Relaxed point defects in Bi4GeSe7 (P-3m1)

Each is one defect in a periodic cell, named by the atoms that it adds and removes. Nearby atoms may have rearranged, and its site needn't be the most stable one. Unless it was free, the lattice is the bulk crystal's, which may come from another functional.

One interstitial Cu atom (Bi28CuGe7Se49, charge +1), relaxed in r2SCAN+rVV10:
85
Lattice="8.2271 7.1249 0 10.2839 -3.5624 0 2.0568 3.5624 -22.8264" pbc="T T T"
Se 10.256 1.178 -21.294
Se 4.103 4.737 -21.327
Se 8.2 4.739 -21.325
Se 12.331 4.71 -21.323
Se 16.469 4.723 -21.295
Se 10.281 8.296 -21.321
Se 14.386 8.282 -21.305
Bi 4.093 2.32 -19.381
Bi 8.278 2.329 -19.412
Bi 12.32 2.375 -19.371
Bi 6.189 5.92 -19.367
Bi 18.455 5.88 -19.421
Bi 14.389 5.984 -19.433
Bi 10.277 5.912 -19.327
Se 10.275 3.521 -17.771
Se 8.22 7.088 -17.771
Se 12.341 7.082 -17.781
Se 16.44 7.088 -17.81
Se 12.347 -0.039 -17.747
Se 6.142 3.511 -17.744
Se 14.387 3.536 -17.75
Cu 4.117 4.742 -17.14
Se 6.15 1.193 -14.91
Se 10.267 1.218 -14.913
Se 8.213 4.775 -14.914
Se 12.323 4.763 -14.91
Se 16.456 4.768 -14.913
Se 10.28 8.329 -14.913
Se 14.383 1.208 -14.762
Bi 4.101 2.31 -13.279
Bi 8.198 2.378 -13.339
Bi 12.257 2.417 -13.273
Bi 10.269 5.944 -13.341
Bi 14.392 5.928 -13.335
Bi 6.223 5.981 -13.281
Bi 18.504 5.954 -13.337
Se 8.216 -0.002 -11.385
Se 12.328 -0.004 -11.373
Se 6.16 3.562 -11.375
Se 10.258 3.567 -11.378
Se 14.385 3.56 -11.374
Se 8.224 7.135 -11.379
Se 12.33 7.109 -11.378
Bi 2.054 1.182 -9.418
Bi 6.165 1.181 -9.442
Bi 10.273 1.176 -9.441
Bi 14.386 1.179 -9.444
Bi 8.209 4.748 -9.422
Bi 12.333 4.732 -9.422
Bi 16.442 4.748 -9.439
Se 10.271 -1.206 -7.866
Se 12.327 2.348 -7.864
Se 4.104 2.35 -7.865
Se 8.212 2.354 -7.868
Se 6.157 5.917 -7.865
Se 10.271 5.911 -7.858
Se 14.386 5.915 -7.866
Se 4.095 0.016 -5.137
Se 8.214 0.016 -5.14
Se 12.331 0.017 -5.135
Se 6.152 3.582 -5.135
Se 10.27 3.584 -5.137
Se 14.379 3.583 -5.136
Se 8.213 7.144 -5.137
Bi 2.035 1.188 -3.583
Bi 6.144 1.188 -3.582
Bi 10.262 1.185 -3.579
Bi 14.379 1.189 -3.568
Bi 12.318 4.744 -3.57
Bi 8.209 4.753 -3.577
Bi 16.427 4.75 -3.573
Se 6.165 -1.192 -1.589
Se 10.278 -1.178 -1.587
Se 4.119 2.369 -1.59
Se 8.221 2.373 -1.594
Se 12.333 2.387 -1.594
Se 16.445 2.381 -1.59
Se 10.264 5.934 -1.584
Ge 4.112 0.04 -0.053
Ge 8.216 -0.004 -0.082
Ge 6.147 3.527 -0.077
Ge 14.387 3.545 -0.101
Ge 10.257 3.552 -0.085
Ge 8.25 7.072 -0.058
Ge 12.263 -0.037 -0.045

One interstitial Cu atom (Bi28CuGe7Se49, charge -1), loosely relaxed in r2SCAN+rVV10:
85
Lattice="8.2271 7.1249 0 10.2839 -3.5624 0 2.0568 3.5624 -22.8264" pbc="T T T"
Ge 10.225 3.551 -22.812
Ge 16.465 7.046 -22.81
Ge 12.336 7.133 -22.822
Cu 6.16 5.845 -21.971
Se 10.282 1.169 -21.278
Se 16.457 4.721 -21.254
Se 12.346 4.764 -21.276
Se 10.303 8.292 -21.294
Se 14.397 8.269 -21.293
Se 4.038 4.742 -21.24
Se 8.27 4.721 -21.223
Bi 8.248 2.339 -19.308
Bi 4.121 2.35 -19.297
Bi 12.326 2.354 -19.328
Bi 10.276 5.919 -19.316
Bi 14.403 5.895 -19.283
Bi 18.525 5.914 -19.329
Bi 6.184 5.906 -19.013
Se 12.364 -0.01 -17.751
Se 6.173 3.446 -17.679
Se 10.25 3.536 -17.739
Se 14.324 3.558 -17.683
Se 8.333 7.144 -17.679
Se 12.36 7.11 -17.744
Se 16.496 7.059 -17.74
Se 6.172 1.197 -14.924
Se 10.282 1.207 -14.934
Se 14.4 1.208 -14.928
Se 8.227 4.773 -14.929
Se 12.326 4.774 -14.93
Se 16.457 4.767 -14.928
Se 10.294 8.341 -14.928
Bi 4.115 2.382 -13.356
Bi 8.224 2.379 -13.359
Bi 12.331 2.382 -13.36
Bi 6.166 5.943 -13.351
Bi 10.278 5.949 -13.359
Bi 14.391 5.939 -13.356
Bi 18.508 5.943 -13.356
Se 8.223 0 -11.417
Se 12.341 0.003 -11.412
Se 6.173 3.566 -11.407
Se 10.283 3.566 -11.413
Se 14.395 3.562 -11.411
Se 8.227 7.13 -11.41
Se 12.342 7.127 -11.411
Bi 2.06 1.189 -9.47
Bi 6.172 1.184 -9.465
Bi 10.284 1.188 -9.47
Bi 14.402 1.184 -9.47
Bi 12.345 4.746 -9.468
Bi 16.457 4.747 -9.465
Bi 8.232 4.75 -9.465
Se 10.28 -1.201 -7.895
Se 4.114 2.359 -7.894
Se 8.227 2.361 -7.893
Se 12.335 2.357 -7.898
Se 6.168 5.919 -7.891
Se 10.287 5.927 -7.897
Se 14.395 5.922 -7.896
Se 8.211 0.026 -5.115
Se 12.32 0.041 -5.1
Se 4.12 0.055 -5.081
Se 6.163 3.577 -5.088
Se 10.272 3.619 -5.118
Se 14.378 3.607 -5.105
Se 8.213 7.157 -5.117
Bi 10.273 1.218 -3.572
Bi 12.334 4.791 -3.562
Bi 16.457 4.77 -3.569
Bi 2.036 1.231 -3.52
Bi 6.171 1.212 -3.494
Bi 14.398 1.214 -3.51
Bi 8.221 4.771 -3.545
Se 4.102 2.417 -1.65
Se 6.179 -1.199 -1.551
Se 10.264 -1.149 -1.571
Se 8.243 2.413 -1.566
Se 12.333 2.396 -1.574
Se 16.445 2.409 -1.576
Se 10.276 5.953 -1.557
Ge 4.124 -0.27 -0.072
Ge 12.166 0.126 -0.083
Ge 6.336 3.68 -0.102
Ge 10.319 -3.488 -0.004

One interstitial Cu atom (Bi28CuGe7Se49, charge +2, atomic moments summing to 0.7 μB), loosely relaxed in r2SCAN+rVV10:
85
Lattice="8.2271 7.1249 0 10.2839 -3.5624 0 2.0568 3.5624 -22.8264" pbc="T T T"
Se 10.248 1.182 -21.285
Se 4.103 4.738 -21.322
Se 8.206 4.738 -21.324
Se 12.337 4.716 -21.321
Se 16.478 4.73 -21.288
Se 10.281 8.303 -21.317
Se 14.383 8.283 -21.295
Bi 4.094 2.319 -19.383
Bi 8.288 2.331 -19.41
Bi 12.318 2.381 -19.376
Bi 6.203 5.923 -19.383
Bi 18.447 5.881 -19.413
Bi 14.389 5.991 -19.429
Bi 10.282 5.916 -19.319
Se 10.279 3.527 -17.764
Se 14.4 3.524 -17.756
Se 8.222 7.09 -17.767
Se 12.345 7.089 -17.772
Se 16.446 7.096 -17.802
Se 12.358 -0.023 -17.737
Se 6.136 3.527 -17.734
Cu 4.118 4.738 -17.112
Se 6.145 1.188 -14.913
Se 10.267 1.214 -14.917
Se 8.201 4.77 -14.921
Se 12.323 4.754 -14.917
Se 16.452 4.762 -14.917
Se 10.276 8.327 -14.916
Se 14.379 1.198 -14.752
Bi 10.266 5.94 -13.352
Bi 4.097 2.294 -13.272
Bi 8.191 2.373 -13.343
Bi 12.244 2.416 -13.27
Bi 14.39 5.924 -13.335
Bi 6.226 5.983 -13.277
Bi 18.501 5.952 -13.337
Se 8.217 -0.002 -11.387
Se 12.327 -0.004 -11.375
Se 6.16 3.562 -11.376
Se 10.258 3.567 -11.38
Se 14.386 3.56 -11.374
Se 8.225 7.132 -11.384
Se 12.324 7.104 -11.38
Bi 2.057 1.186 -9.412
Bi 6.17 1.183 -9.444
Bi 10.275 1.177 -9.438
Bi 14.387 1.179 -9.437
Bi 8.211 4.75 -9.418
Bi 12.336 4.732 -9.418
Bi 16.442 4.751 -9.438
Se 10.271 -1.203 -7.862
Se 12.327 2.35 -7.86
Se 4.109 2.351 -7.862
Se 8.212 2.357 -7.866
Se 6.16 5.92 -7.862
Se 10.274 5.914 -7.854
Se 14.388 5.918 -7.865
Se 4.091 0.012 -5.144
Se 8.211 0.013 -5.145
Se 12.332 0.015 -5.144
Se 6.149 3.58 -5.139
Se 10.265 3.582 -5.141
Se 14.378 3.573 -5.141
Se 8.213 7.143 -5.144
Bi 2.033 1.189 -3.591
Bi 6.142 1.185 -3.588
Bi 10.262 1.181 -3.587
Bi 14.378 1.183 -3.572
Bi 12.319 4.74 -3.577
Bi 16.425 4.747 -3.581
Bi 8.207 4.755 -3.583
Se 6.165 -1.193 -1.589
Se 10.28 -1.18 -1.588
Se 4.118 2.366 -1.59
Se 8.222 2.371 -1.596
Se 12.329 2.387 -1.592
Se 16.444 2.382 -1.589
Se 10.258 5.935 -1.582
Ge 4.111 0.044 -0.057
Ge 8.217 0 -0.087
Ge 12.26 -0.042 -0.051
Ge 6.151 3.53 -0.081
Ge 10.254 3.553 -0.083
Ge 14.383 3.55 -0.11
Ge 8.256 7.069 -0.06

One interstitial Cu atom (Bi64CuGe16Se112, charge +3), relaxed in r2SCAN+rVV10:
193
Lattice="16.4542 0 0 8.2271 14.2497 0 0 0 22.8264" pbc="T T T"
Ge 8.252 0.028 -0.002
Ge 10.293 3.583 0.028
Ge 8.246 7.127 0.028
Ge 12.344 7.13 0.029
Se 2.057 1.188 1.542
Se 6.174 1.193 1.56
Se 10.287 1.189 1.562
Se 14.399 1.19 1.558
Se 4.119 4.752 1.559
Se 8.232 4.753 1.566
Se 12.342 4.754 1.564
Se 16.458 4.752 1.559
Se 6.173 8.316 1.561
Se 10.289 8.312 1.563
Se 14.405 8.318 1.559
Se 18.515 8.294 1.594
Se 8.231 11.876 1.558
Se 12.345 11.877 1.559
Se 16.439 11.888 1.593
Se 20.589 11.889 1.592
Bi 16.422 2.406 3.445
Bi 18.518 6.014 3.443
Bi 10.292 13.026 3.446
Bi 14.464 13.038 3.444
Bi 22.573 13.035 3.437
Bi 4.157 2.404 3.45
Bi 8.241 2.382 3.546
Bi 12.338 2.384 3.542
Bi 6.18 5.954 3.545
Bi 14.401 5.955 3.544
Bi 8.23 9.503 3.541
Bi 12.354 9.503 3.544
Bi 10.291 5.946 3.552
Bi 16.458 9.506 3.563
Bi 20.58 9.505 3.561
Bi 18.517 13.076 3.562
Se 0.036 0.023 5.089
Se 4.086 0.023 5.089
Se 8.215 -0.001 5.103
Se 12.365 0 5.098
Se 2.06 3.527 5.087
Se 6.165 3.563 5.095
Se 10.288 3.566 5.122
Se 14.41 3.563 5.09
Se 8.232 7.131 5.12
Se 12.344 7.131 5.12
Se 16.472 7.119 5.098
Se 20.559 7.118 5.102
Se 10.289 10.701 5.091
Se 14.399 10.711 5.099
Se 18.518 10.693 5.123
Se 22.635 10.711 5.098
Cu 2.054 1.188 5.798
Se 6.163 1.183 7.934
Se 10.286 1.167 7.913
Se 14.405 1.184 7.94
Se 4.117 4.727 7.935
Se 8.227 4.738 7.919
Se 12.343 4.737 7.921
Se 16.45 4.728 7.942
Se 6.166 8.305 7.916
Se 10.284 8.302 7.921
Se 14.405 8.304 7.919
Se 18.513 8.293 7.931
Se 8.238 11.864 7.942
Se 12.332 11.862 7.943
Se 16.45 11.866 7.932
Se 20.577 11.866 7.932
Se 2.054 1.172 8.123
Bi 8.246 2.359 9.488
Bi 12.325 2.36 9.492
Bi 6.179 5.938 9.491
Bi 10.285 5.924 9.493
Bi 14.392 5.937 9.495
Bi 18.513 5.922 9.508
Bi 8.222 9.474 9.495
Bi 12.349 9.473 9.495
Bi 16.461 9.488 9.505
Bi 20.568 9.488 9.506
Bi 18.515 13.046 9.506
Bi 14.399 13.05 9.509
Bi 22.628 13.05 9.512
Bi 4.191 2.406 9.575
Bi 16.38 2.406 9.585
Bi 10.286 12.961 9.586
Se 10.282 3.556 11.443
Se 4.118 7.109 11.444
Se 8.231 7.109 11.443
Se 12.335 7.11 11.444
Se 16.451 7.109 11.444
Se 6.175 10.675 11.447
Se 14.393 10.675 11.444
Se 18.512 10.675 11.443
Se 16.453 14.244 11.444
Se 20.57 14.243 11.447
Se 2.057 3.555 11.468
Se 6.191 3.561 11.455
Se 14.375 3.563 11.458
Se 10.284 10.649 11.46
Se 8.223 14.236 11.47
Se 12.346 14.236 11.468
Bi 2.054 1.172 13.407
Bi 6.17 1.17 13.409
Bi 10.281 1.174 13.387
Bi 14.392 1.17 13.409
Bi 4.108 4.738 13.407
Bi 8.23 4.739 13.408
Bi 12.328 4.738 13.408
Bi 16.453 4.739 13.407
Bi 6.168 8.296 13.388
Bi 10.278 8.289 13.408
Bi 14.392 8.297 13.387
Bi 18.507 8.299 13.386
Bi 8.222 11.859 13.408
Bi 12.34 11.859 13.406
Bi 16.455 11.86 13.385
Bi 20.561 11.86 13.386
Se 4.114 2.364 14.976
Se 8.234 2.366 14.973
Se 12.331 2.364 14.973
Se 16.452 2.364 14.976
Se 6.175 5.929 14.972
Se 10.281 5.923 14.993
Se 14.387 5.928 14.969
Se 18.509 5.929 14.97
Se 8.224 9.479 14.972
Se 12.337 9.477 14.969
Se 16.452 9.487 14.956
Se 20.566 9.487 14.958
Se 10.283 13.046 14.977
Se 14.401 13.044 14.97
Se 22.618 13.045 14.97
Se 18.509 13.05 14.96
Se 0.008 0.004 17.736
Se 4.125 0.004 17.737
Se 8.241 0.004 17.734
Se 12.346 0.005 17.733
Se 2.068 3.569 17.737
Se 14.402 3.566 17.748
Se 4.127 7.132 17.734
Se 12.346 7.128 17.75
Se 16.458 7.131 17.734
Se 6.179 10.689 17.734
Se 10.291 10.686 17.747
Se 14.406 10.685 17.732
Se 18.52 10.691 17.736
Se 6.187 3.57 17.751
Se 10.293 3.562 17.755
Se 8.235 7.131 17.752
Bi 2.064 1.191 19.303
Bi 6.173 1.188 19.311
Bi 10.29 1.194 19.293
Bi 14.409 1.188 19.309
Bi 16.465 4.75 19.31
Bi 4.117 4.751 19.312
Bi 8.232 4.753 19.328
Bi 12.353 4.751 19.324
Bi 6.182 8.312 19.291
Bi 10.291 8.319 19.324
Bi 14.396 8.311 19.288
Bi 18.517 8.303 19.282
Bi 8.236 11.884 19.308
Bi 12.347 11.882 19.308
Bi 16.451 11.883 19.281
Bi 20.586 11.886 19.283
Se 4.128 2.383 21.278
Se 8.238 2.373 21.288
Se 12.348 2.374 21.288
Se 16.46 2.383 21.278
Se 6.175 5.948 21.289
Se 10.296 5.944 21.288
Se 14.415 5.946 21.29
Se 18.519 5.951 21.282
Se 8.23 9.508 21.289
Se 12.358 9.509 21.289
Se 16.49 9.518 21.313
Se 20.547 9.517 21.313
Se 18.516 13.035 21.314
Se 10.295 13.064 21.279
Se 14.414 13.062 21.282
Se 22.62 13.06 21.282
Ge 18.523 10.698 22.746
Ge 0.009 0.009 22.805
Ge 4.12 0.011 22.805
Ge 12.331 0.031 22.818
Ge 2.066 3.567 22.806
Ge 6.202 3.584 22.814
Ge 14.384 3.585 22.808
Ge 4.145 7.139 22.822
Ge 16.443 7.142 22.819
Ge 6.187 10.673 22.815
Ge 10.293 10.669 22.805
Ge 14.4 10.676 22.816

One interstitial Ni atom (Bi28Ge7NiSe49, charge +2, atomic moments summing to 1.8 μB), relaxed in r2SCAN+rVV10:
85
Lattice="8.2271 7.1249 0 10.2839 -3.5624 0 2.0568 3.5624 -22.8264" pbc="T T T"
Ge 10.341 3.606 -22.803
Ge 10.343 10.654 -22.823
Ge 12.345 7.153 -22.741
Se 4.067 4.718 -21.265
Se 8.288 4.73 -21.274
Se 16.455 4.808 -21.258
Se 12.309 4.766 -21.2
Se 10.325 8.341 -21.197
Se 14.402 8.291 -21.208
Se 10.292 1.203 -21.137
Bi 6.191 5.942 -19.569
Bi 12.367 2.319 -19.274
Bi 4.078 2.387 -19.257
Bi 8.288 2.422 -19.268
Bi 10.325 5.89 -19.264
Bi 14.454 5.977 -19.26
Bi 18.47 5.957 -19.273
Se 12.318 -0.03 -17.682
Se 10.32 3.533 -17.68
Se 14.546 3.477 -17.726
Se 6.17 3.704 -17.712
Se 8.097 7.025 -17.725
Se 12.352 7.108 -17.698
Se 16.464 7.147 -17.681
Ni 6.167 5.91 -16.349
Se 6.169 1.142 -15
Se 10.269 1.182 -14.972
Se 14.512 1.268 -14.955
Se 16.456 4.603 -14.959
Se 12.297 4.76 -15.002
Se 10.297 8.33 -15.005
Se 8.08 4.806 -14.949
Bi 4.148 2.34 -13.432
Bi 8.181 2.311 -13.403
Bi 12.295 2.403 -13.406
Bi 14.351 5.879 -13.424
Bi 18.543 5.907 -13.408
Bi 10.261 5.968 -13.422
Bi 6.152 5.92 -13.123
Se 12.324 7.101 -11.553
Se 8.204 -0.02 -11.491
Se 12.324 -0.04 -11.497
Se 10.291 3.539 -11.502
Se 6.154 3.49 -11.425
Se 14.34 3.557 -11.413
Se 8.26 7.124 -11.417
Bi 10.272 1.152 -9.559
Bi 6.174 1.138 -9.47
Bi 14.377 1.145 -9.482
Bi 2.051 1.172 -9.478
Bi 8.221 4.713 -9.486
Bi 12.31 4.715 -9.479
Bi 16.441 4.721 -9.484
Se 10.279 -1.215 -7.947
Se 4.116 2.333 -7.909
Se 8.225 2.316 -7.944
Se 12.31 2.33 -7.944
Se 6.161 5.88 -7.934
Se 10.255 5.903 -7.919
Se 14.384 5.874 -7.914
Se 4.118 0.044 -5.063
Se 8.228 0.044 -5.062
Se 12.343 0.048 -5.06
Se 6.18 3.601 -5.059
Se 10.289 3.601 -5.067
Se 14.411 3.612 -5.062
Se 8.225 7.177 -5.065
Bi 2.053 1.221 -3.508
Bi 6.173 1.218 -3.498
Bi 10.282 1.214 -3.513
Bi 14.409 1.218 -3.49
Bi 8.23 4.777 -3.505
Bi 12.352 4.78 -3.515
Bi 16.461 4.777 -3.503
Se 6.165 -1.163 -1.511
Se 10.311 -1.154 -1.512
Se 4.127 2.419 -1.496
Se 8.229 2.406 -1.511
Se 12.359 2.399 -1.505
Se 16.461 2.393 -1.525
Se 10.293 5.968 -1.501
Ge 4.144 -0.022 -0.013
Ge 12.334 0.02 -0.023
Ge 6.2 3.592 -0.034
Ge 14.344 3.583 -0.019

One interstitial Ni atom (Bi28Ge7NiSe49, charge +4), relaxed in r2SCAN+rVV10:
85
Lattice="8.2271 7.1249 0 10.2839 -3.5624 0 2.0568 3.5624 -22.8264" pbc="T T T"
Ge 6.194 3.533 -22.802
Ge 10.325 3.642 -22.792
Ge 10.351 10.653 -22.803
Ge 12.351 7.182 -22.705
Se 8.295 4.742 -21.257
Se 4.056 4.723 -21.234
Se 16.445 4.858 -21.219
Se 14.398 8.316 -21.171
Se 10.3 1.222 -21.064
Se 12.271 4.801 -21.138
Se 10.348 8.391 -21.148
Bi 6.189 5.969 -19.596
Bi 12.375 2.34 -19.255
Bi 4.057 2.409 -19.217
Bi 8.302 2.453 -19.242
Bi 10.338 5.904 -19.246
Bi 14.467 6.009 -19.225
Bi 18.448 5.971 -19.22
Se 12.306 0 -17.664
Se 14.618 3.473 -17.676
Se 10.326 3.561 -17.664
Se 6.191 3.816 -17.656
Se 8.022 7.012 -17.668
Se 12.353 7.129 -17.671
Se 16.459 7.187 -17.65
Ni 6.175 5.931 -16.332
Se 6.179 1.115 -15.038
Se 10.274 1.183 -15.004
Se 16.458 4.525 -15.007
Se 8.026 4.828 -15.003
Se 12.288 4.759 -15.035
Se 4.306 4.859 -15.02
Se 10.302 8.333 -15.029
Bi 4.167 2.341 -13.488
Bi 14.341 5.863 -13.457
Bi 10.262 5.979 -13.455
Bi 8.175 2.295 -13.443
Bi 12.29 2.416 -13.442
Bi 18.565 5.917 -13.43
Bi 6.163 5.909 -13.094
Se 12.317 -0.069 -11.554
Se 10.33 3.522 -11.568
Se 12.325 7.11 -11.638
Se 8.199 -0.013 -11.527
Se 6.166 3.465 -11.457
Se 14.335 3.563 -11.432
Se 8.282 7.14 -11.441
Bi 10.282 1.151 -9.589
Bi 6.187 1.141 -9.462
Bi 14.385 1.139 -9.488
Bi 2.057 1.181 -9.471
Bi 8.235 4.716 -9.498
Bi 12.323 4.714 -9.478
Bi 16.446 4.725 -9.502
Se 10.286 -1.209 -7.961
Se 8.241 2.316 -7.958
Se 12.316 2.331 -7.96
Se 6.175 5.866 -7.959
Se 4.126 2.339 -7.907
Se 10.255 5.904 -7.925
Se 14.392 5.87 -7.919
Se 8.209 0.07 -5.05
Se 8.211 7.2 -5.05
Se 4.106 0.054 -5.043
Se 12.328 0.062 -5.043
Se 6.173 3.611 -5.048
Se 10.291 3.627 -5.048
Se 14.402 3.637 -5.048
Bi 2.036 1.236 -3.501
Bi 6.164 1.226 -3.495
Bi 10.268 1.227 -3.502
Bi 14.403 1.233 -3.486
Bi 8.215 4.797 -3.503
Bi 12.345 4.791 -3.503
Bi 16.445 4.796 -3.492
Se 6.166 -1.129 -1.466
Se 10.318 -1.118 -1.474
Se 8.214 2.422 -1.463
Se 12.356 2.4 -1.458
Se 16.452 2.414 -1.489
Se 10.279 5.979 -1.459
Se 4.099 2.478 -1.435
Ge 12.33 0.027 -0.028
Ge 6.196 3.602 -0.029
Ge 14.333 3.589 -0.011

One interstitial Ni atom (Bi28Ge7NiSe49, charge +1, atomic moments summing to 0.9 μB), loosely relaxed in r2SCAN+rVV10:
85
Lattice="8.2271 7.1249 0 10.2839 -3.5624 0 2.0568 3.5624 -22.8264" pbc="T T T"
Ge 12.32 0.04 -22.795
Ge 10.334 3.552 -22.803
Ge 12.261 7.054 -22.803
Ni 6.131 5.303 -22.221
Se 10.317 1.201 -21.254
Se 16.457 4.613 -21.305
Se 12.294 4.773 -21.251
Se 10.316 8.323 -21.259
Se 14.381 8.313 -21.299
Se 4.037 4.781 -21.189
Se 8.263 4.797 -21.194
Bi 4.122 2.376 -19.295
Bi 8.222 2.375 -19.265
Bi 18.522 5.919 -19.282
Bi 10.3 5.959 -19.252
Bi 12.301 2.389 -19.245
Bi 14.409 5.871 -19.234
Bi 6.198 5.911 -19.138
Se 12.322 -0.027 -17.722
Se 6.179 3.507 -17.659
Se 10.245 3.558 -17.687
Se 12.387 7.107 -17.71
Se 16.462 7.097 -17.715
Se 8.254 7.155 -17.652
Se 14.369 3.576 -17.643
Se 6.173 1.226 -14.921
Se 10.282 1.231 -14.925
Se 14.394 1.232 -14.929
Se 8.222 4.798 -14.92
Se 12.331 4.797 -14.919
Se 16.453 4.797 -14.92
Se 10.293 8.357 -14.924
Bi 4.112 2.404 -13.351
Bi 8.224 2.404 -13.348
Bi 12.334 2.404 -13.348
Bi 6.165 5.97 -13.346
Bi 10.278 5.968 -13.344
Bi 14.393 5.964 -13.344
Bi 18.509 5.967 -13.349
Se 8.227 0.022 -11.411
Se 12.341 0.024 -11.411
Se 6.17 3.59 -11.405
Se 10.284 3.588 -11.407
Se 14.392 3.587 -11.403
Se 8.223 7.152 -11.404
Se 12.337 7.15 -11.408
Bi 2.057 1.207 -9.465
Bi 6.169 1.204 -9.472
Bi 10.283 1.204 -9.471
Bi 14.394 1.203 -9.469
Bi 8.229 4.766 -9.469
Bi 12.342 4.769 -9.464
Bi 16.454 4.767 -9.464
Se 10.282 -1.182 -7.892
Se 4.116 2.382 -7.894
Se 8.225 2.376 -7.899
Se 12.335 2.379 -7.892
Se 6.167 5.938 -7.894
Se 10.28 5.946 -7.891
Se 14.395 5.946 -7.892
Se 14.393 3.634 -5.16
Se 8.237 0.049 -5.132
Se 12.342 0.048 -5.13
Se 4.114 0.07 -5.13
Se 6.193 3.594 -5.121
Se 10.265 3.603 -5.142
Se 8.216 7.167 -5.13
Bi 2.062 1.225 -3.559
Bi 6.172 1.195 -3.568
Bi 10.279 1.199 -3.557
Bi 14.378 1.267 -3.564
Bi 8.209 4.724 -3.581
Bi 16.482 4.747 -3.587
Bi 12.333 4.754 -3.588
Se 4.121 2.483 -1.659
Se 10.257 -1.168 -1.578
Se 8.251 2.383 -1.579
Se 12.376 2.426 -1.595
Se 16.449 2.433 -1.579
Se 6.11 -1.206 -1.514
Se 10.336 5.963 -1.539
Ge 4.102 -0.453 -0.126
Ge 12.347 -0.043 -0.051
Ge 14.442 3.442 -0.062
Ge 6.195 3.523 -0.013

One interstitial Ni atom (Bi28Ge7NiSe49, charge +3, atomic moments summing to 1.1 μB), loosely relaxed in r2SCAN+rVV10:
85
Lattice="8.2271 7.1249 0 10.2839 -3.5624 0 2.0568 3.5624 -22.8264" pbc="T T T"
Ge 2.12 3.538 -22.811
Ge 10.352 3.606 -22.798
Ge 12.348 7.152 -22.739
Se 4.079 4.722 -21.265
Se 8.298 4.724 -21.285
Se 16.465 4.816 -21.261
Se 12.316 4.763 -21.212
Se 10.333 8.347 -21.206
Se 14.411 8.292 -21.214
Se 10.306 1.21 -21.141
Bi 6.208 5.947 -19.562
Bi 12.374 2.322 -19.264
Bi 8.301 2.427 -19.259
Bi 10.341 5.898 -19.26
Bi 14.468 5.979 -19.251
Bi 18.49 5.962 -19.267
Bi 4.094 2.393 -19.241
Se 12.331 -0.025 -17.668
Se 10.335 3.544 -17.675
Se 14.567 3.476 -17.731
Se 6.185 3.711 -17.72
Se 8.115 7.03 -17.734
Se 12.365 7.106 -17.689
Se 16.476 7.15 -17.674
Ni 6.177 5.917 -16.334
Se 6.164 1.143 -15.007
Se 10.262 1.185 -14.983
Se 14.498 1.26 -14.962
Se 16.453 4.599 -14.962
Se 12.295 4.745 -15.01
Se 8.077 4.805 -14.95
Se 10.289 8.323 -15.01
Bi 4.134 2.338 -13.433
Bi 8.176 2.309 -13.406
Bi 12.289 2.394 -13.408
Bi 14.342 5.875 -13.43
Bi 18.539 5.918 -13.415
Bi 10.262 5.96 -13.426
Bi 6.141 5.91 -13.128
Se 12.322 7.097 -11.56
Se 8.199 -0.025 -11.497
Se 12.314 -0.048 -11.503
Se 10.286 3.538 -11.502
Se 6.148 3.485 -11.428
Se 14.333 3.556 -11.417
Se 8.251 7.115 -11.424
Bi 10.272 1.149 -9.572
Bi 6.172 1.137 -9.466
Bi 14.374 1.141 -9.485
Bi 2.052 1.172 -9.478
Bi 8.219 4.708 -9.487
Bi 12.307 4.706 -9.481
Bi 16.431 4.72 -9.487
Se 10.277 -1.22 -7.959
Se 8.223 2.306 -7.951
Se 12.305 2.326 -7.951
Se 4.113 2.33 -7.914
Se 6.15 5.879 -7.943
Se 10.249 5.904 -7.927
Se 14.377 5.874 -7.922
Se 4.112 0.037 -5.058
Se 8.228 0.039 -5.061
Se 12.338 0.05 -5.055
Se 10.287 3.613 -5.061
Se 8.209 7.175 -5.056
Se 6.17 3.605 -5.05
Se 14.398 3.62 -5.048
Bi 2.05 1.222 -3.518
Bi 6.171 1.212 -3.509
Bi 10.277 1.215 -3.524
Bi 14.401 1.219 -3.492
Bi 8.224 4.775 -3.507
Bi 12.343 4.783 -3.507
Bi 16.455 4.775 -3.499
Se 6.159 -1.155 -1.498
Se 10.312 -1.143 -1.507
Se 4.116 2.417 -1.489
Se 8.221 2.401 -1.498
Se 12.361 2.406 -1.496
Se 16.455 2.395 -1.511
Se 10.279 5.982 -1.486
Ge 4.148 -0.024 -0.009
Ge 12.341 0.024 -0.022
Ge 6.2 3.588 -0.03
Ge 14.344 3.578 -0.02
